Relaxed structures: Li2CrOCl5

In Li2CrOCl5, every Li atom was replaced by Na or K. Each began in the structure of Li2CrOCl5, and the atoms and the lattice relaxed within its symmetry.

Na2CrOCl5 (Cm), spin-polarized, relaxed in PBEsol:
{"group": "Cm", "cell": {"a": 6.591, "b": 11.565, "c": 6.118, "beta": 114.7}, "sites": [["Cl", "2a", 0.2915, 0, 0.851], ["Cl", "4b", 0.2141, 0.361, 0.8698], ["Cl", "4b", 0.2612, 0.1389, 0.3791], ["Cr", "2a", 0.0065, 0.5, 0.5981], ["Na", "4b", 0.493, 0.3346, 0.6368], ["O", "2a", 0.1604, 0.5, 0.4612]]}

Na2CrOCl5 (Cm), spin-polarized, relaxed in r2SCAN:
{"group": "Cm", "cell": {"a": 6.586, "b": 11.583, "c": 6.1, "beta": 113.91}, "sites": [["Cl", "2a", 0.285, 0, 0.8504], ["Cl", "4b", 0.2141, 0.3597, 0.8718], ["Cl", "4b", 0.2642, 0.1404, 0.3785], ["Cr", "2a", 0.0075, 0.5, 0.6005], ["Na", "4b", 0.4918, 0.3342, 0.6334], ["O", "2a", 0.1622, 0.5, 0.4632]]}

K2CrOCl5 (Cm), spin-polarized, unstable to distortion according to a learned potential, relaxed in PBEsol:
{"group": "Cm", "cell": {"a": 7.512, "b": 12.628, "c": 5.765, "beta": 122.31}, "sites": [["Cl", "2a", 0.339, 0, 0.8674], ["Cl", "4b", 0.2172, 0.3684, 0.9126], ["Cl", "4b", 0.2642, 0.1271, 0.3423], ["Cr", "2a", 0.003, 0.5, 0.6043], ["K", "4b", 0.4784, 0.3411, 0.6178], ["O", "2a", 0.1332, 0.5, 0.4645]]}

K2CrOCl5 (Cm), spin-polarized, unstable to distortion according to a learned potential, relaxed in r2SCAN:
{"group": "Cm", "cell": {"a": 7.594, "b": 12.742, "c": 5.781, "beta": 122.24}, "sites": [["Cl", "2a", 0.337, 0, 0.8641], ["Cl", "4b", 0.217, 0.3682, 0.9152], ["Cl", "4b", 0.2669, 0.1276, 0.3404], ["Cr", "2a", 0.0028, 0.5, 0.6053], ["K", "4b", 0.4769, 0.3415, 0.616], ["O", "2a", 0.1335, 0.5, 0.4689]]}
